Relaxed crystal structures

Pd3Be2 (I4/mmm), relaxed in r2SCAN:
{"group": "I4/mmm", "cell": {"a": 2.773, "c": 15.432}, "sites": [["Pd", "2a", 0, 0, 0], ["Pd", "4e", 0, 0, 0.1822], ["Be", "4e", 0, 0, 0.4037]]}

Pd4Be3 (I4/mmm), relaxed in r2SCAN:
{"group": "I4/mmm", "cell": {"a": 2.779, "c": 21.124}, "sites": [["Be", "2a", 0, 0, 0], ["Be", "4e", 0, 0, 0.1387], ["Pd", "4e", 0, 0, 0.4332], ["Pd", "4e", 0, 0, 0.2997]]}

Pd3Be (P4/mmm), relaxed in r2SCAN:
{"group": "P4/mmm", "cell": {"a": 2.749, "c": 6.884}, "sites": [["Be", "1a", 0, 0, 0], ["Pd", "2h", 0.5, 0.5, 0.2033], ["Pd", "1b", 0, 0, 0.5]]}
